Relaxed surfaces of LaN (I4mm)

Miller indices refer to the conventional cell with roughly a = 3.7 Å, c = 5.5 Å. A slab's termination, or an adsorbate's site, needn't be the most stable one. Unless it was free, the lattice is the bulk crystal's, which may come from another functional.

A (110) slab (6 La and 6 N atoms), relaxed in r2SCAN:
12
Lattice="3.8009 0 0 -0.2239 3.7943 0 0 0 28.6762" pbc="T T F"
La 3.778 0.022 7.876
N 2.027 1.672 8.029
N -0.11 3.686 10.305
La 1.758 1.925 10.399
La 3.776 0.023 13.044
N 1.997 1.701 13.095
La 1.764 1.92 15.632
N -0.016 3.598 15.581
La 3.771 0.028 18.277
N 1.903 1.789 18.371
N 0.014 3.57 20.648
La 1.766 1.919 20.8
